Relaxed structures: Sn(100) on AlF3(01−12) (rhombohedral trifluoride structure)

The metal film is strained to fit the substrate, and the learned potential PET-MAD placed it. DFT then relaxed the substrate's upper half and the film's two nearest planes, with the rest of the film rigid.

The strained film alone (40 Sn atoms), relaxed in r2SCAN+rVV10:
40
Lattice="4.8015 5.0022 0 -9.603 10.0044 0 0 0 32.9031" pbc="T T F"
Sn 2.298 3.28 18.687
Sn -1.502 5.151 18.696
Sn 1.336 6.29 18.732
Sn -2.446 8.154 18.7
Sn -6.356 10.285 18.705
Sn -3.417 11.153 18.724
Sn -0.535 2.137 18.77
Sn -5.382 7.295 18.767
Sn 0.371 9.316 18.806
Sn -4.37 14.129 18.802
Sn -0.998 3.59 21.442
Sn 1.802 4.854 21.424
Sn -1.959 6.575 21.394
Sn -5.891 8.869 21.439
Sn -2.912 9.579 21.426
Sn -6.843 11.87 21.392
Sn -0.036 0.602 21.497
Sn -4.933 5.865 21.491
Sn 0.843 7.828 21.491
Sn -3.864 12.569 21.467
Sn -0.68 2.6 24.397
Sn 2.441 2.85 24.397
Sn -1.64 5.602 24.397
Sn 1.481 5.852 24.397
Sn -5.241 6.852 24.397
Sn -2.6 8.603 24.397
Sn 0.52 8.853 24.397
Sn -6.202 9.854 24.397
Sn -3.561 11.604 24.397
Sn -4.521 14.606 24.397
Sn 0.04 0.349 27.331
Sn -0.92 3.351 27.331
Sn 1.721 5.101 27.331
Sn -5.001 6.102 27.331
Sn -1.88 6.352 27.331
Sn 0.761 8.103 27.331
Sn -5.962 9.103 27.331
Sn -2.841 9.353 27.331
Sn -6.922 12.104 27.331
Sn -3.801 12.355 27.331

The substrate's slab alone (24 Al and 72 F atoms), relaxed in r2SCAN+rVV10:
96
Lattice="4.8015 5.0022 0 -9.603 10.0044 0 0 0 32.9031" pbc="T T F"
F -1.917 2.199 5.5
F -6.719 7.201 5.5
F -1.917 7.201 5.5
F -6.719 12.204 5.5
F -3.512 5.631 6.813
F 1.289 5.631 6.813
F -8.313 10.633 6.813
F -3.512 10.633 6.813
F 0.893 3.173 6.856
F -3.908 8.175 6.856
F 0.893 8.175 6.856
F -3.908 13.177 6.856
Al -2.433 7.102 7.082
Al 2.368 7.102 7.082
Al -7.235 12.104 7.082
Al -2.433 12.104 7.082
Al 0.002 4.584 7.382
Al -4.8 9.586 7.382
Al 0.002 9.586 7.382
Al -4.8 14.588 7.382
F -1.032 5.992 7.54
F 3.769 5.992 7.54
F -5.834 10.994 7.54
F -1.033 10.994 7.54
F -1.445 3.596 7.564
F 3.357 3.596 7.564
F -6.246 8.598 7.564
F -1.445 8.598 7.564
F -2.861 7.006 8.924
F 1.941 7.006 8.924
F -7.662 12.009 8.924
F -2.861 12.009 8.924
F -4.255 4.514 9.027
F 0.547 4.514 9.027
F -9.056 9.516 9.027
F -4.255 9.516 9.027
F -0.957 2.929 10.357
F -1.443 5.43 10.357
F 3.358 5.43 10.357
F -5.759 7.931 10.357
F -0.957 7.931 10.357
F -6.245 10.432 10.357
F -1.443 10.432 10.357
F -5.759 12.933 10.357
Al 0 4.412 10.707
Al -2.401 6.913 10.707
Al 2.401 6.913 10.707
Al -4.801 9.414 10.707
Al 0 9.414 10.707
Al -7.202 11.915 10.707
Al -2.401 11.916 10.707
Al -4.801 14.417 10.707
F 1.444 3.383 11.068
F -3.836 5.898 11.068
F 0.966 5.898 11.068
F -3.357 8.385 11.068
F 1.444 8.385 11.068
F -8.637 10.9 11.068
F -3.836 10.9 11.068
F -3.357 13.387 11.068
F -1.843 6.811 12.387
F 2.958 6.811 12.387
F -6.645 11.813 12.387
F -1.843 11.813 12.387
F -0.457 4.318 12.489
F -5.258 9.321 12.489
F -0.457 9.321 12.489
F -5.258 14.323 12.489
F 0.964 2.727 13.85
F -3.837 7.729 13.85
F 0.964 7.729 13.85
F -3.837 12.731 13.85
F -3.426 5.332 13.872
F 1.375 5.332 13.872
F -8.228 10.334 13.872
F -3.426 10.334 13.872
Al -2.391 6.74 14.03
Al 2.411 6.74 14.03
Al -7.192 11.742 14.03
Al -2.391 11.742 14.03
Al -0.025 4.222 14.332
Al -4.826 9.225 14.332
Al -0.024 9.225 14.332
Al -4.826 14.227 14.332
F -1.499 3.148 14.559
F -1.105 5.692 14.602
F 3.696 5.692 14.602
F -6.301 8.15 14.559
F -1.499 8.15 14.559
F -5.907 10.694 14.602
F -1.105 10.694 14.602
F -6.301 13.152 14.559
F 0.492 4.125 15.913
F -4.309 9.127 15.913
F 0.492 9.127 15.913
F -4.309 14.129 15.913

The strained film alone (40 Sn atoms), relaxed in r2SCAN+rVV10:
40
Lattice="4.8015 5.0022 0 -9.603 10.0044 0 0 0 32.9031" pbc="T T F"
Sn -0.54 2.172 18.421
Sn 2.29 3.317 18.421
Sn -1.5 5.173 18.421
Sn 1.33 6.319 18.421
Sn -5.392 7.319 18.421
Sn -2.461 8.175 18.421
Sn 0.37 9.32 18.421
Sn -6.352 10.32 18.421
Sn -3.421 11.176 18.421
Sn -4.381 14.177 18.421
Sn -0.038 0.615 21.112
Sn -0.999 3.616 21.112
Sn 1.798 4.872 21.114
Sn -4.924 5.873 21.114
Sn -1.959 6.617 21.112
Sn 0.838 7.874 21.114
Sn -5.884 8.874 21.114
Sn -2.919 9.619 21.112
Sn -6.844 11.876 21.114
Sn -3.879 12.62 21.112
Sn -0.682 2.621 24.06
Sn 2.439 2.871 24.06
Sn -1.642 5.623 24.06
Sn 1.478 5.873 24.06
Sn -5.244 6.873 24.06
Sn -2.603 8.624 24.06
Sn 0.518 8.874 24.06
Sn -6.204 9.874 24.06
Sn -3.563 11.625 24.06
Sn -4.523 14.627 24.06
Sn 0.038 0.37 26.994
Sn -0.922 3.372 26.994
Sn 1.719 5.122 26.994
Sn -5.003 6.123 26.994
Sn -1.883 6.373 26.994
Sn 0.758 8.124 26.994
Sn -5.964 9.124 26.994
Sn -2.843 9.374 26.994
Sn -6.924 12.126 26.994
Sn -3.803 12.376 26.994
